Relaxed crystal structures

Ni4BeH3 (I4mm), relaxed in r2SCAN:
{"group": "I4mm", "cell": {"a": 2.564, "c": 16.775}, "sites": [["Be", "2a", 0, 0, 0], ["Ni", "2a", 0, 0, 0.5866], ["Ni", "2a", 0, 0, 0.2065], ["Ni", "2a", 0, 0, 0.8191], ["Ni", "2a", 0, 0, 0.4264], ["H", "2a", 0, 0, 0.1053], ["H", "2a", 0, 0, 0.7104], ["H", "2a", 0, 0, 0.3199]]}

NiH (Pm-3m), relaxed in r2SCAN:
{"group": "Pm-3m", "cell": {"a": 3.488}, "sites": [["Ni", "3c", 0, 0.5, 0.5], ["H", "3d", 0.5, 0, 0]]}

NiH (Pm-3m), relaxed in PBE:
{"group": "Pm-3m", "cell": {"a": 3.529}, "sites": [["Ni", "3c", 0, 0.5, 0.5], ["H", "3d", 0.5, 0, 0]]}

NiH (F-43m), relaxed in PBE:
{"group": "F-43m", "cell": {"a": 3.834}, "sites": [["Ni", "4a", 0, 0, 0], ["H", "4c", 0.25, 0.25, 0.25]]}

NiH (F-43m), relaxed in r2SCAN:
{"group": "F-43m", "cell": {"a": 3.792}, "sites": [["Ni", "4a", 0, 0, 0], ["H", "4c", 0.25, 0.25, 0.25]]}

Ni2BeH (P-4m2), relaxed in r2SCAN:
{"group": "P-4m2", "cell": {"a": 2.58, "c": 9.302}, "sites": [["Ni", "1a", 0, 0, 0], ["Ni", "2e", 0, 0, 0.2807], ["Ni", "1c", 0.5, 0.5, 0.5], ["Be", "2f", 0.5, 0.5, 0.1402], ["H", "2g", 0, 0.5, 0.3944]]}
